Relaxed surfaces of Ba4Pd6Sb17 (I-43m)

Miller indices refer to the conventional cell with roughly a = 11.7 Å. A slab's termination, or an adsorbate's site, needn't be the most stable one. Unless it was free, the lattice is the bulk crystal's, which may come from another functional.

A (211) slab (12 Ba, 18 Pd and 51 Sb atoms), relaxed in r2SCAN with the first 27 atoms held:
81
Lattice="10.2955 0 0 0 16.8124 0 0 0 29.4424" pbc="T T F"
Pd 5.148 6.305 12.753
Pd 5.148 10.508 12.753
Sb 3.025 2.438 12.948
Sb 7.829 2.364 12.905
Sb 3.025 14.374 12.948
Sb 7.829 14.449 12.905
Sb 2.607 5.968 13.244
Sb 2.607 10.845 13.244
Sb 6.457 8.406 13.578
Sb 0.965 8.406 13.664
Sb 5.489 3.947 13.819
Sb 5.489 12.865 13.819
Ba 9.041 5.332 14.619
Ba 9.041 11.48 14.619
Ba 5.609 0 15.089
Sb 9.471 1.509 15.227
Pd 1.716 2.102 15.18
Pd 1.716 14.711 15.18
Sb 9.471 15.304 15.227
Sb 2.607 4.459 15.857
Sb 2.607 12.353 15.857
Pd 5.148 4.203 16.393
Sb 0 8.406 16.393
Ba 3.765 8.406 16.393
Sb 7.4 8.406 16.393
Pd 5.148 12.609 16.393
Sb 2.057 0 16.689
Sb 5.609 0 7.694
Sb 9.643 5.227 8.072
Sb 9.643 11.585 8.072
Sb 9.174 2.322 8.648
Sb 1.886 4.034 8.575
Sb 1.886 12.778 8.575
Sb 9.174 14.49 8.648
Pd 1.333 1.497 9.078
Pd 1.333 15.315 9.078
Ba 0.926 8.406 9.155
Sb 3.409 0 9.389
Sb 7.31 0 9.934
Ba 5.383 3.188 10.077
Ba 5.383 13.625 10.077
Sb 3.487 6.301 10.268
Sb 3.487 10.511 10.268
Pd 8.875 6.255 10.382
Pd 8.875 10.557 10.382
Sb 6.324 6.935 10.451
Sb 6.324 9.878 10.451
Sb 9.732 3.867 11.035
Sb 9.732 12.945 11.035
Pd 2.052 4.198 11.235
Pd 2.052 12.615 11.235
Sb 4.983 0 11.726
Ba 0.336 0 11.909
Sb 8.977 8.406 11.927
Pd 8.952 2.195 17.746
Pd 8.952 14.617 17.746
Sb 9.999 4.648 17.87
Sb 6.627 5.887 17.854
Sb 6.627 10.926 17.854
Sb 9.999 12.165 17.87
Sb 6.32 2.482 18.044
Sb 6.32 14.331 18.044
Sb 4.387 0 18.496
Sb 10.186 0 18.518
Sb 1.643 6.684 18.872
Sb 1.643 10.128 18.872
Pd 4.273 6.057 19.035
Pd 4.273 10.756 19.035
Ba 2.424 2.878 19.147
Ba 2.424 13.934 19.147
Pd 7.956 4.322 19.43
Pd 7.956 12.491 19.43
Ba 8.962 8.406 19.727
Sb 5.357 8.406 19.934
Ba 7.341 0 20.415
Sb 5.522 3.961 20.406
Sb 5.522 12.851 20.406
Sb 0.857 0 21.152
Sb 3.647 0 21.192
Sb 3.157 6.908 21.353
Sb 3.157 9.905 21.353

A (110) slab (8 Ba, 12 Pd and 34 Sb atoms), relaxed in r2SCAN with the first 24 atoms held:
54
Lattice="10.2955 0 0 -3.4318 9.7067 0 0 0 31.1038" pbc="T T F"
Sb 0.965 1.365 12.434
Sb 6.457 1.408 12.359
Sb -0.825 6.557 12.359
Pd 5.148 3.64 12.696
Pd 1.716 6.067 12.696
Sb 2.607 3.687 13.289
Sb 0 0 14.798
Ba 3.765 0 14.798
Sb 7.4 0 14.798
Ba -1.255 3.549 14.798
Sb 5.489 5.149 14.798
Sb 3.025 6.891 14.798
Sb -2.467 6.977 14.798
Sb 2.607 3.687 16.306
Pd 5.148 3.64 16.899
Pd 1.716 6.067 16.899
Sb 0.965 1.365 17.161
Sb 6.457 1.408 17.236
Sb -0.825 6.557 17.236
Ba 5.609 7.932 17.872
Sb 8.92 2.279 18.745
Sb -0.825 9.17 18.745
Pd 5.148 0 19.001
Pd -1.716 4.853 19.001
Sb 4.263 6.028 8.72
Sb 5.873 8.305 8.677
Sb 5.874 2.074 8.997
Sb -0.002 6.23 8.997
Ba 2.438 3.447 9.792
Pd 7.811 6.983 10.018
Pd 3.98 9.692 10.018
Sb 6.346 4.548 10.424
Sb 2.172 7.499 10.424
Pd 4.703 0.384 10.673
Sb 8.976 1.973 10.695
Pd -1.206 4.562 10.673
Sb -1.132 9.12 10.695
Ba 5.262 7.441 12.096
Sb 6.036 4.428 19.143
Sb 2.163 7.166 19.143
Ba 2.281 3.226 20.254
Sb 5.848 1.895 20.722
Sb -0.162 6.145 20.722
Pd 8.389 1.223 21.11
Sb 4.396 6.217 21.075
Pd -1.643 8.317 21.11
Sb 6.035 8.534 21.454
Ba 7.389 4.684 22.331
Ba 1.953 8.528 22.331
Sb 2.069 0.453 22.949
Sb -0.262 2.101 22.949
Sb 4.297 2.215 23.322
Sb 0.656 4.79 23.322
Sb 3.489 4.934 23.548

A (310) slab (12 Ba, 18 Pd and 51 Sb atoms), relaxed in r2SCAN with the first 33 atoms held:
81
Lattice="11.8882 0 0 -5.9441 18.7969 0 0 0 27.9485" pbc="T T F"
Sb -1.067 12.14 11.888
Sb 7.373 6.169 12.147
Sb 7.011 14.622 12.334
Pd 0 0.94 12.412
Pd 5.944 10.338 12.412
Sb -1.672 5.404 12.53
Ba -2.174 17.422 12.483
Ba 2.174 4.769 12.847
Sb 4.515 8.193 12.822
Sb 1.067 14.851 12.792
Sb 1.672 17.74 13.118
Pd -2.972 13.158 13.352
Pd 2.972 13.158 13.352
Sb 1.672 8.576 13.587
Ba 8.118 2.749 13.857
Sb 1.067 11.465 13.912
Sb 4.515 18.122 13.883
Sb 4.273 2.114 14.175
Ba -2.174 8.893 14.222
Pd 5.944 6.579 14.292
Pd 5.944 15.977 14.292
Sb 7.011 11.694 14.371
Sb 1.429 1.349 14.557
Sb -1.067 14.176 14.816
Sb 4.877 13.718 15.045
Sb 5.944 0 15.232
Sb -1.067 5.079 15.419
Sb 4.877 4.621 15.648
Sb -4.515 17.448 15.907
Sb 1.067 7.103 16.093
Pd 0 2.82 16.172
Ba 3.771 9.903 16.242
Pd 0 12.218 16.172
Sb 10.498 2.73 8.161
Sb 6.14 2.804 8.32
Sb 4.266 0.476 8.814
Sb -1.983 15.42 8.891
Ba 8.924 5.912 8.988
Sb -0.756 10.933 9.308
Sb 0.996 3.568 9.523
Sb 4.246 6.349 9.648
Pd 8.376 2.691 9.73
Sb 1.416 6.435 9.736
Sb -4.63 15.98 9.664
Ba 7.952 12.349 9.912
Pd -0.407 17.269 9.92
Sb -5.599 18.69 9.925
Pd 2.429 1.455 10.429
Pd 6.145 4.583 10.352
Pd 5.21 8.579 10.368
Sb 6.979 0.58 10.559
Sb -1.179 8.486 10.706
Ba 2.425 10.316 10.659
Sb 7.778 8.845 11.03
Ba 4.085 15.979 11.009
Sb 4.755 2.495 11.107
Pd -0.823 14.629 11.06
Sb 10.574 2.852 11.196
Sb 4.884 12.625 11.579
Ba 2.083 15.559 16.09
Pd 8.575 6.002 16.324
Sb -1.407 16.614 16.411
Pd 4.773 17.368 16.353
Sb 6.544 7.627 16.608
Ba -3.961 14.066 16.778
Sb 10.197 0.997 16.895
Sb 7.529 10.368 17.034
Pd 2.916 5.598 17.138
Pd -0.165 9.177 17.152
Sb 7.078 4.079 17.384
Sb 7.419 1.283 17.455
Ba 3.051 2.117 17.553
Sb -1.477 7.006 17.913
Sb -1.767 11.187 17.867
Sb 0.572 4.7 18.069
Sb 4.485 13.427 18.082
Sb 1.661 12.811 18.24
Sb 4.734 6.752 18.636
Sb 1.409 10.163 19.032
Sb 5.897 11.269 19.252
Sb 3.99 9.24 19.888
